Relaxed point defects in ScFeIr (Imma)

Each is one defect in a periodic cell, named by the atoms that it adds and removes. Nearby atoms may have rearranged, and its site needn't be the most stable one. Unless it was free, the lattice is the bulk crystal's, which may come from another functional.

One Fe vacancy (Fe15Ir16Sc16, net moment 38 μB), relaxed in r2SCAN:
47
Lattice="9.808 0 0 -4.904 5.4279 -7.0566 4.904 5.4279 7.0566" pbc="T T T"
Ir -0.031 5.43 -7.043
Fe -1.269 6.785 -5.274
Sc 4.908 4.029 -4.404
Sc -0.006 4.07 -4.411
Ir 2.448 2.714 -3.525
Ir 7.345 2.715 -3.526
Ir 2.483 5.43 -3.542
Ir -2.442 5.456 -3.522
Ir -2.442 8.114 -3.522
Sc 4.955 6.785 -2.673
Sc 0.02 6.785 -2.65
Fe -1.226 4.071 -1.764
Fe 1.232 4.08 -1.77
Fe 3.678 4.071 -1.764
Fe 6.124 4.062 -1.759
Fe 1.232 9.49 -1.77
Sc 2.401 1.357 -0.855
Sc 7.336 1.357 -0.879
Sc 2.48 6.785 -0.891
Sc 7.362 6.785 -0.853
Ir 9.798 0.028 -0.006
Ir 4.873 2.712 0.014
Ir 9.798 2.686 -0.006
Ir 0.011 5.427 -0.002
Ir 4.908 5.428 -0.003
Ir 0.011 8.143 -0.002
Ir 4.908 8.141 -0.003
Sc 2.448 4.113 0.876
Sc 7.362 4.072 0.883
Sc 2.448 9.457 0.876
Sc 7.362 9.498 0.883
Fe 8.625 1.357 1.746
Fe 6.13 1.357 1.764
Fe 1.226 6.785 1.764
Fe 3.676 6.785 1.762
Fe 6.13 6.785 1.764
Fe 8.584 6.785 1.766
Sc 4.898 4.072 2.645
Sc 9.812 4.113 2.652
Ir 7.387 2.712 3.515
Ir 7.352 5.428 3.531
Ir 12.249 5.427 3.53
Sc 4.898 6.785 4.382
Sc 9.78 6.785 4.419
Fe 3.678 4.071 5.292
Fe 8.582 4.071 5.292
Fe 11.028 4.08 5.298
